Relaxed structures from a DFT study of CH3C(CH3)NC(CH3)O adsorbed on Cu(111)

They can include metastable forms and reference structures, such as a clean host or a free molecule. Learned potentials proposed many of the starting structures, and made any amorphous part.

A slab (C5Cu64H9NO), relaxed in rev-vdW-DF2 with the first 32 atoms held:
80
Lattice="10.2041 0 0 -5.102 8.837 0 0 0 25" pbc="T T F"
Cu 1.276 0.736 6
Cu 3.826 0.736 6
Cu 6.378 0.736 6
Cu 8.929 0.736 6
Cu 0 2.946 6
Cu 2.551 2.946 6
Cu 5.102 2.946 6
Cu 7.653 2.946 6
Cu -1.276 5.155 6
Cu 1.275 5.155 6
Cu 3.826 5.155 6
Cu 6.378 5.155 6
Cu -2.551 7.364 6
Cu 0 7.364 6
Cu 2.551 7.364 6
Cu 5.102 7.364 6
Cu 0 0 8.083
Cu 2.551 0 8.083
Cu 5.102 0 8.083
Cu 7.653 0 8.083
Cu -1.276 2.209 8.083
Cu 1.275 2.209 8.083
Cu 3.826 2.209 8.083
Cu 6.378 2.209 8.083
Cu -2.551 4.418 8.083
Cu 0 4.418 8.083
Cu 2.551 4.418 8.083
Cu 5.102 4.418 8.083
Cu -3.827 6.628 8.083
Cu -1.276 6.628 8.083
Cu 1.276 6.628 8.083
Cu 3.826 6.628 8.083
Cu 5.073 1.487 10.14
Cu 7.622 1.486 10.141
Cu 6.348 3.7 10.137
Cu -2.574 5.91 10.129
Cu -3.851 8.119 10.127
Cu -1.302 8.118 10.138
Cu 1.247 8.115 10.14
Cu 3.801 8.116 10.14
Cu -0.033 1.505 10.167
Cu 2.52 1.518 10.169
Cu -1.289 3.687 10.161
Cu 1.23 3.692 10.165
Cu 3.782 3.712 10.181
Cu -0.001 5.892 10.168
Cu 2.526 5.892 10.182
Cu 5.054 5.899 10.162
Cu 1.24 0.728 12.171
Cu 8.865 0.734 12.195
Cu 3.795 0.755 12.202
Cu 6.33 0.75 12.216
Cu 5.081 2.946 12.184
Cu 2.498 2.958 12.25
Cu 7.587 2.951 12.195
Cu -1.329 5.188 12.17
Cu 6.376 5.177 12.178
Cu -2.578 7.388 12.197
Cu -0.036 7.389 12.199
Cu 2.509 7.411 12.189
Cu 5.087 7.412 12.179
Cu -0.119 2.913 12.342
Cu 1.247 5.179 12.259
Cu 3.86 5.217 12.286
N 1.684 3.994 13.917
C 0.463 3.287 14.303
O 3.664 5.064 14.277
H -0.689 5.138 14.525
H 1.501 1.381 14.601
C 2.65 4.465 14.742
H -0.23 1.36 15.021
C 0.682 1.973 15.044
H -1.554 3.657 15.016
C -0.573 4.154 15.011
H 0.929 2.148 16.11
H -0.298 4.339 16.069
C 2.619 4.274 16.237
H 3.08 3.303 16.477
H 1.607 4.284 16.652
H 3.224 5.061 16.7

A slab (C5Cu64H9NO), relaxed in rev-vdW-DF2 with the first 32 atoms held:
80
Lattice="10.2041 0 0 -5.102 8.837 0 0 0 25" pbc="T T F"
Cu 1.276 0.736 6
Cu 3.826 0.736 6
Cu 6.378 0.736 6
Cu 8.929 0.736 6
Cu 0 2.946 6
Cu 2.551 2.946 6
Cu 5.102 2.946 6
Cu 7.653 2.946 6
Cu -1.276 5.155 6
Cu 1.275 5.155 6
Cu 3.826 5.155 6
Cu 6.378 5.155 6
Cu -2.551 7.364 6
Cu 0 7.364 6
Cu 2.551 7.364 6
Cu 5.102 7.364 6
Cu 0 0 8.083
Cu 2.551 0 8.083
Cu 5.102 0 8.083
Cu 7.653 0 8.083
Cu -1.276 2.209 8.083
Cu 1.275 2.209 8.083
Cu 3.826 2.209 8.083
Cu 6.378 2.209 8.083
Cu -2.551 4.418 8.083
Cu 0 4.418 8.083
Cu 2.551 4.418 8.083
Cu 5.102 4.418 8.083
Cu -3.827 6.628 8.083
Cu -1.276 6.628 8.083
Cu 1.276 6.628 8.083
Cu 3.826 6.628 8.083
Cu 2.516 1.483 10.133
Cu 5.077 1.486 10.143
Cu 7.63 1.488 10.148
Cu 3.797 3.7 10.135
Cu 6.355 3.7 10.143
Cu -2.584 5.909 10.135
Cu -0.017 5.902 10.14
Cu 5.07 5.917 10.139
Cu -3.871 8.123 10.137
Cu -1.306 8.115 10.133
Cu -0.036 1.515 10.182
Cu -1.279 3.692 10.18
Cu 1.236 3.696 10.159
Cu 2.513 5.918 10.174
Cu 1.267 8.108 10.178
Cu 3.77 8.107 10.195
Cu 3.797 0.749 12.198
Cu 1.238 0.752 12.192
Cu 6.345 0.774 12.202
Cu 8.897 0.772 12.211
Cu 2.56 2.928 12.155
Cu 5.083 2.961 12.205
Cu 7.615 2.963 12.195
Cu -1.354 5.2 12.166
Cu 1.246 5.152 12.177
Cu 3.829 5.158 12.172
Cu 6.339 5.178 12.201
Cu -2.6 7.396 12.198
Cu -0.066 7.404 12.168
Cu 5.079 7.389 12.207
Cu 2.513 7.38 12.383
Cu -0.027 2.993 12.453
N 1.135 5.048 14.089
O 2.207 7.043 14.344
C 0.421 3.848 14.414
H 2.259 2.679 14.616
H -1.491 4.883 14.64
C 1.609 6.03 14.847
H 0.774 1.798 15.07
C 1.27 2.779 15.092
H -1.533 3.155 15.082
C -0.917 4.065 15.107
H 1.439 3.041 16.156
H -0.76 4.332 16.171
C 1.457 6.04 16.349
H 0.596 6.674 16.612
H 1.299 5.044 16.774
H 2.352 6.495 16.791

A slab (C5Cu64H9NO), relaxed in rev-vdW-DF2 with the first 32 atoms held:
80
Lattice="10.2041 0 0 -5.102 8.837 0 0 0 25" pbc="T T F"
Cu 1.276 0.736 6
Cu 3.826 0.736 6
Cu 6.378 0.736 6
Cu 8.929 0.736 6
Cu 0 2.946 6
Cu 2.551 2.946 6
Cu 5.102 2.946 6
Cu 7.653 2.946 6
Cu -1.276 5.155 6
Cu 1.275 5.155 6
Cu 3.826 5.155 6
Cu 6.378 5.155 6
Cu -2.551 7.364 6
Cu 0 7.364 6
Cu 2.551 7.364 6
Cu 5.102 7.364 6
Cu 0 0 8.083
Cu 2.551 0 8.083
Cu 5.102 0 8.083
Cu 7.653 0 8.083
Cu -1.276 2.209 8.083
Cu 1.275 2.209 8.083
Cu 3.826 2.209 8.083
Cu 6.378 2.209 8.083
Cu -2.551 4.418 8.083
Cu 0 4.418 8.083
Cu 2.551 4.418 8.083
Cu 5.102 4.418 8.083
Cu -3.827 6.628 8.083
Cu -1.276 6.628 8.083
Cu 1.276 6.628 8.083
Cu 3.826 6.628 8.083
Cu -0.031 1.494 10.143
Cu 2.518 1.494 10.143
Cu -1.306 3.699 10.145
Cu 1.243 3.7 10.147
Cu 3.79 3.701 10.138
Cu 6.346 3.7 10.143
Cu -2.583 5.912 10.145
Cu -0.029 5.908 10.142
Cu 2.517 5.909 10.143
Cu 5.066 5.912 10.143
Cu -3.86 8.121 10.148
Cu -1.309 8.121 10.146
Cu 3.795 8.119 10.144
Cu 5.083 1.481 10.175
Cu 7.605 1.483 10.177
Cu 1.242 8.134 10.178
Cu 1.238 0.76 12.216
Cu 3.764 0.759 12.196
Cu 8.916 0.756 12.19
Cu -0.035 2.969 12.212
Cu 2.51 2.97 12.21
Cu 5.051 2.99 12.185
Cu 7.622 2.985 12.198
Cu -1.315 5.176 12.204
Cu 1.238 5.173 12.211
Cu 3.788 5.175 12.214
Cu 6.334 5.184 12.195
Cu -2.597 7.386 12.213
Cu -0.059 7.364 12.187
Cu 2.531 7.364 12.19
Cu 5.068 7.383 12.215
Cu 6.34 0.776 12.324
O 6.398 0.381 14.37
H 4.612 3.759 14.91
H 6.804 5.322 14.882
C 6.815 0.96 15.391
N 7.232 2.254 15.41
H -1.869 4.53 15.373
C 6.568 3.327 15.619
C 7.273 4.644 15.619
C 5.082 3.348 15.826
H 4.665 2.347 15.997
C 7.061 0.167 16.648
H 7.163 5.127 16.605
H 1.34 8.1 16.635
H 4.808 4.022 16.651
H 3.019 8.703 16.666
H 6.867 0.765 17.549

A slab (C5Cu64H9NO), relaxed in rev-vdW-DF2 with the first 32 atoms held:
80
Lattice="10.2041 0 0 -5.102 8.837 0 0 0 25" pbc="T T F"
Cu 1.276 0.736 6
Cu 3.826 0.736 6
Cu 6.378 0.736 6
Cu 8.929 0.736 6
Cu 0 2.946 6
Cu 2.551 2.946 6
Cu 5.102 2.946 6
Cu 7.653 2.946 6
Cu -1.276 5.155 6
Cu 1.275 5.155 6
Cu 3.826 5.155 6
Cu 6.378 5.155 6
Cu -2.551 7.364 6
Cu 0 7.364 6
Cu 2.551 7.364 6
Cu 5.102 7.364 6
Cu 0 0 8.083
Cu 2.551 0 8.083
Cu 5.102 0 8.083
Cu 7.653 0 8.083
Cu -1.276 2.209 8.083
Cu 1.275 2.209 8.083
Cu 3.826 2.209 8.083
Cu 6.378 2.209 8.083
Cu -2.551 4.418 8.083
Cu 0 4.418 8.083
Cu 2.551 4.418 8.083
Cu 5.102 4.418 8.083
Cu -3.827 6.628 8.083
Cu -1.276 6.628 8.083
Cu 1.276 6.628 8.083
Cu 3.826 6.628 8.083
Cu -0.038 1.496 10.127
Cu 7.622 1.494 10.131
Cu -1.305 3.704 10.138
Cu 1.242 3.7 10.146
Cu 3.789 3.703 10.145
Cu 6.348 3.696 10.133
Cu -0.033 5.91 10.144
Cu 2.517 5.909 10.148
Cu 5.069 5.909 10.147
Cu 1.242 8.113 10.132
Cu 3.792 8.122 10.14
Cu 2.538 1.485 10.174
Cu 5.051 1.481 10.17
Cu -2.581 5.924 10.168
Cu -3.85 8.11 10.159
Cu -1.321 8.133 10.208
Cu 1.206 0.783 12.145
Cu 6.366 0.749 12.16
Cu 8.89 0.761 12.205
Cu -0.04 2.968 12.213
Cu 2.507 2.982 12.21
Cu 5.064 2.982 12.18
Cu 7.622 2.968 12.189
Cu -1.3 5.157 12.201
Cu 1.239 5.174 12.218
Cu 3.78 5.176 12.217
Cu 6.326 5.153 12.189
Cu -0.012 7.372 12.193
Cu 2.512 7.384 12.215
Cu 5.033 7.381 12.19
Cu -2.594 7.358 12.274
Cu 3.808 0.779 12.381
O -2.967 7.636 14.358
H 6.571 0.83 14.604
N 3.693 0.468 14.662
H 5.586 2.303 14.687
C -2.602 8.651 14.967
C 5.853 1.392 15.242
H 1.028 1.287 15.283
C 4.667 0.539 15.513
C 1.564 0.535 15.894
H 6.38 1.654 16.171
H -4.279 8.67 16.296
H 2.089 1.069 16.696
H -1.22 7.835 16.839
H 0.558 7.966 16.761
C -0.384 8.54 16.76
H 4.744 0.347 17.654

A slab (C5Cu64H9NO), relaxed in rev-vdW-DF2 with the first 32 atoms held:
80
Lattice="10.2041 0 0 -5.102 8.837 0 0 0 25" pbc="T T F"
Cu 1.276 0.736 6
Cu 3.826 0.736 6
Cu 6.378 0.736 6
Cu 8.929 0.736 6
Cu 0 2.946 6
Cu 2.551 2.946 6
Cu 5.102 2.946 6
Cu 7.653 2.946 6
Cu -1.276 5.155 6
Cu 1.275 5.155 6
Cu 3.826 5.155 6
Cu 6.378 5.155 6
Cu -2.551 7.364 6
Cu 0 7.364 6
Cu 2.551 7.364 6
Cu 5.102 7.364 6
Cu 0 0 8.083
Cu 2.551 0 8.083
Cu 5.102 0 8.083
Cu 7.653 0 8.083
Cu -1.276 2.209 8.083
Cu 1.275 2.209 8.083
Cu 3.826 2.209 8.083
Cu 6.378 2.209 8.083
Cu -2.551 4.418 8.083
Cu 0 4.418 8.083
Cu 2.551 4.418 8.083
Cu 5.102 4.418 8.083
Cu -3.827 6.628 8.083
Cu -1.276 6.628 8.083
Cu 1.276 6.628 8.083
Cu 3.826 6.628 8.083
Cu -0.033 1.491 10.148
Cu 2.517 1.493 10.148
Cu 7.62 1.492 10.147
Cu -1.308 3.704 10.14
Cu 1.244 3.701 10.141
Cu -2.583 5.911 10.144
Cu -0.036 5.912 10.141
Cu 2.517 5.912 10.134
Cu 5.071 5.912 10.142
Cu -1.309 8.117 10.144
Cu 1.24 8.118 10.141
Cu 3.793 8.12 10.147
Cu 5.068 1.507 10.177
Cu 3.806 3.691 10.175
Cu 6.329 3.694 10.178
Cu -3.86 8.121 10.152
Cu 3.77 0.739 12.19
Cu 6.352 0.735 12.191
Cu 1.229 0.759 12.218
Cu 8.893 0.756 12.214
Cu -0.04 2.97 12.207
Cu 2.489 2.966 12.206
Cu 7.641 2.97 12.188
Cu -1.314 5.18 12.207
Cu 1.232 5.184 12.184
Cu 3.778 5.202 12.179
Cu 6.343 5.2 12.196
Cu -2.592 7.387 12.218
Cu -0.04 7.385 12.211
Cu 2.511 7.386 12.212
Cu 5.06 7.392 12.215
Cu 5.049 2.978 12.325
O 5.301 2.709 14.375
H 1.105 5.408 14.846
H 3.651 6.251 14.931
C 4.578 2.777 15.387
N 3.297 3.231 15.376
H 0.816 3.714 15.354
C 2.839 4.405 15.6
C 1.362 4.633 15.593
C 3.715 5.601 15.826
H 4.769 5.331 15.97
H 1.039 5.022 16.573
H 6.139 2.072 16.666
C 5.046 2.155 16.678
H 3.354 6.198 16.677
H 4.616 1.144 16.753
H 4.703 2.729 17.55
